Relaxed crystal structures

BaSr2Ge3O9 (P-1), relaxed in r2SCAN:
{"group": "P-1", "cell": {"a": 7.104, "b": 7.104, "c": 10.092, "alpha": 70.12, "beta": 82.91, "gamma": 76.97}, "sites": [["Ba", "2i", 0.0632, 0.1911, 0.1485], ["Sr", "2i", 0.2656, 0.7454, 0.4965], ["Sr", "2i", 0.4329, 0.5642, 0.1697], ["Ge", "2i", 0.095, 0.3481, 0.7848], ["Ge", "2i", 0.2279, 0.2233, 0.5164], ["Ge", "2i", 0.4407, 0.9825, 0.8022], ["O", "2i", 0.0316, 0.3059, 0.6319], ["O", "2i", 0.1006, 0.5979, 0.1054], ["O", "2i", 0.1159, 0.1475, 0.4072], ["O", "2i", 0.2248, 0.0975, 0.8841], ["O", "2i", 0.2346, 0.5315, 0.7472], ["O", "2i", 0.3511, 0.9867, 0.6403], ["O", "2i", 0.3756, 0.3987, 0.4447], ["O", "2i", 0.3795, 0.8741, 0.2391], ["O", "2i", 0.4767, 0.2625, 0.0904]]}

BaMg(CO3)2 (R-3c), relaxed in r2SCAN:
{"group": "R-3c", "cell": {"a": 5.021, "c": 33.482}, "sites": [["Ba", "6a", 0, 0, 0.25], ["Mg", "6b", 0, 0, 0], ["C", "12c", 0, 0, 0.1306], ["O", "36f", 0.1855, -0.1062, 0.1296]]}

BaSi(BO3)2 (R-3c), relaxed in r2SCAN:
{"group": "R-3c", "cell": {"a": 4.753, "c": 33.734}, "sites": [["Ba", "6a", 0, 0, 0.25], ["Si", "6b", 0, 0, 0], ["B", "12c", 0, 0, 0.1384], ["O", "36f", 0.2296, -0.0938, 0.1357]]}

BaBe2(PO4)2 (P-3), relaxed in r2SCAN:
{"group": "P-3", "cell": {"a": 5.041, "c": 7.496}, "sites": [["Ba", "1a", 0, 0, 0], ["P", "2d", "1/3", "2/3", 0.2923], ["Be", "2d", "1/3", "2/3", 0.6999], ["O", "2d", "1/3", "2/3", 0.4916], ["O", "6g", 0.5338, 0.5428, 0.2141]]}

BaSi2B2O8 (P-3), relaxed in r2SCAN:
{"group": "P-3", "cell": {"a": 4.934, "c": 7.496}, "sites": [["Ba", "1a", 0, 0, 0], ["Si", "2d", "1/3", "2/3", 0.3073], ["B", "2d", "1/3", "2/3", 0.7062], ["O", "2d", "1/3", "2/3", 0.5172], ["O", "6g", 0.5438, 0.5296, 0.2197]]}

BaHSi2B2O8F (Cm), relaxed in r2SCAN:
{"group": "Cm", "cell": {"a": 8.58, "b": 4.991, "c": 7.369, "beta": 90.33}, "sites": [["Ba", "2a", 0, 0, 0], ["H", "2a", 0.1231, 0, 0.5227], ["Si", "2a", 0.3354, 0, 0.3051], ["Si", "2a", 0.6677, 0, 0.6992], ["B", "2a", 0.3318, 0, 0.7156], ["B", "2a", 0.6705, 0, 0.2943], ["O", "2a", 0.3121, 0, 0.5202], ["O", "2a", 0.4919, 0, 0.7823], ["O", "2a", 0.5092, 0, 0.2211], ["O", "2a", 0.6708, 0, 0.4861], ["O", "4b", 0.2488, 0.2608, 0.2169], ["O", "4b", 0.2527, 0.2397, 0.7917], ["F", "2a", 0.0111, 0, 0.5322]]}

KBa3Si5B7O24 (P3), relaxed in r2SCAN:
{"group": "P3", "cell": {"a": 4.879, "c": 22.769}, "sites": [["Ba", "1a", 0, 0, 0], ["Ba", "1a", 0, 0, 0.3327], ["Ba", "1a", 0, 0, 0.6663], ["K", "1a", 0, 0, 0.816], ["Si", "1b", "1/3", "2/3", 0.0999], ["Si", "1c", "2/3", "1/3", 0.2265], ["Si", "1b", "1/3", "2/3", 0.4335], ["Si", "1c", "2/3", "1/3", 0.56], ["Si", "1c", "2/3", "1/3", 0.893], ["B", "1c", "2/3", "1/3", 0.0951], ["B", "1b", "1/3", "2/3", 0.2313], ["B", "1c", "2/3", "1/3", 0.4287], ["B", "1b", "1/3", "2/3", 0.5648], ["B", "1b", "1/3", "2/3", 0.7634], ["B", "1c", "2/3", "1/3", 0.7605], ["B", "1b", "1/3", "2/3", 0.8908], ["O", "1b", "1/3", "2/3", 0.1686], ["O", "1c", "2/3", "1/3", 0.157], ["O", "1b", "1/3", "2/3", 0.5021], ["O", "1c", "2/3", "1/3", 0.4906], ["O", "1b", "1/3", "2/3", 0.8295], ["O", "1c", "2/3", "1/3", 0.8244], ["O", "3d", 0.5449, 0.5309, 0.0699], ["O", "3d", 0.4351, 0.4498, 0.2548], ["O", "3d", 0.5508, 0.5368, 0.4036], ["O", "3d", 0.4325, 0.4471, 0.5883], ["O", "3d", 0.4693, 0.4707, 0.7396], ["O", "3d", 0.4142, 0.4318, 0.9184]]}

Ba3HSi5B7O24 (P1), relaxed in r2SCAN:
{"group": "P1", "cell": {"a": 4.883, "b": 4.883, "c": 22.687, "alpha": 90.25, "beta": 89.79, "gamma": 120.24}, "sites": [["Ba", "1a", 0, 0, 0], ["Ba", "1a", -0.0045, 0.0042, 0.335], ["Ba", "1a", -0.009, 0.0081, 0.6705], ["H", "1a", 0.4521, 0.5266, 0.8264], ["Si", "1a", 0.3318, 0.6678, 0.1015], ["Si", "1a", 0.664, 0.337, 0.2285], ["Si", "1a", 0.3272, 0.6715, 0.4364], ["Si", "1a", 0.6596, 0.3409, 0.5634], ["Si", "1a", 0.6739, 0.337, 0.8937], ["B", "1a", 0.6648, 0.3347, 0.0967], ["B", "1a", 0.3311, 0.6701, 0.2333], ["B", "1a", 0.6602, 0.3385, 0.4316], ["B", "1a", 0.3267, 0.6739, 0.5682], ["B", "1a", 0.3226, 0.6776, 0.7529], ["B", "1a", 0.6595, 0.3411, 0.7602], ["B", "1a", 0.3396, 0.6683, 0.8979], ["O", "1a", 0.3313, 0.6685, 0.1704], ["O", "1a", 0.6643, 0.336, 0.1588], ["O", "1a", 0.3271, 0.6724, 0.5053], ["O", "1a", 0.6598, 0.34, 0.4937], ["O", "1a", 0.3421, 0.6454, 0.8336], ["O", "1a", 0.6496, 0.3475, 0.8244], ["O", "1a", 0.5514, 0.5397, 0.0717], ["O", "1a", 0.4592, 0.0147, 0.0716], ["O", "1a", 0.9841, 0.4479, 0.0715], ["O", "1a", 0.4326, 0.4538, 0.257], ["O", "1a", 0.5482, 0.9895, 0.2569], ["O", "1a", 0.0124, 0.5691, 0.257], ["O", "1a", 0.545, 0.5417, 0.4065], ["O", "1a", 0.4561, 0.0185, 0.4065], ["O", "1a", 0.9795, 0.4531, 0.4064], ["O", "1a", 0.4253, 0.4547, 0.5917], ["O", "1a", 0.5465, 0.9933, 0.5917], ["O", "1a", 0.008, 0.5757, 0.5918], ["O", "1a", 0.4838, 0.505, 0.7369], ["O", "1a", 0.4951, 0.0076, 0.7382], ["O", "1a", -0.0077, 0.5165, 0.7381], ["O", "1a", 0.4445, 0.4556, 0.9235], ["O", "1a", 0.5596, 0.9888, 0.9207], ["O", "1a", 0.0238, 0.5726, 0.9211]]}

BaHSi2B2O8F (P1), relaxed in r2SCAN:
{"group": "P1", "cell": {"a": 4.932, "b": 4.906, "c": 7.627, "alpha": 89.57, "beta": 90.04, "gamma": 120.3}, "sites": [["Ba", "1a", 0, 0, 0], ["B", "1a", 0.3346, 0.6688, 0.2184], ["B", "1a", 0.6678, 0.3355, 0.2218], ["Si", "1a", 0.3396, 0.6736, 0.6159], ["Si", "1a", 0.6737, 0.3444, 0.6142], ["O", "1a", 0.3169, 0.6301, 0.4114], ["O", "1a", 0.6666, 0.3357, 0.4109], ["O", "1a", 0.4989, 0.4989, 0.1493], ["O", "1a", 0.5005, -0.0008, 0.1547], ["O", "1a", 0.0001, 0.5004, 0.1498], ["O", "1a", 0.4134, 0.4131, 0.7032], ["O", "1a", 0.603, 0.0075, 0.6973], ["O", "1a", 0.0074, 0.6038, 0.7005], ["F", "1a", 0.0088, 0.0137, 0.3882], ["H", "1a", 0.1246, 0.239, 0.3936]]}

Ba3Hf3O6(BO3)2 (P-62m), relaxed in r2SCAN:
{"group": "P-62m", "cell": {"a": 9.012, "c": 4.051}, "sites": [["Ba", "3g", 0.5941, 0, 0.5], ["Hf", "3f", 0.2436, 0, 0], ["B", "2c", "1/3", "2/3", 0], ["O", "3g", 0.2755, 0, 0.5], ["O", "3f", 0.7987, 0, 0], ["O", "6j", 0.5185, 0.1785, 0]]}
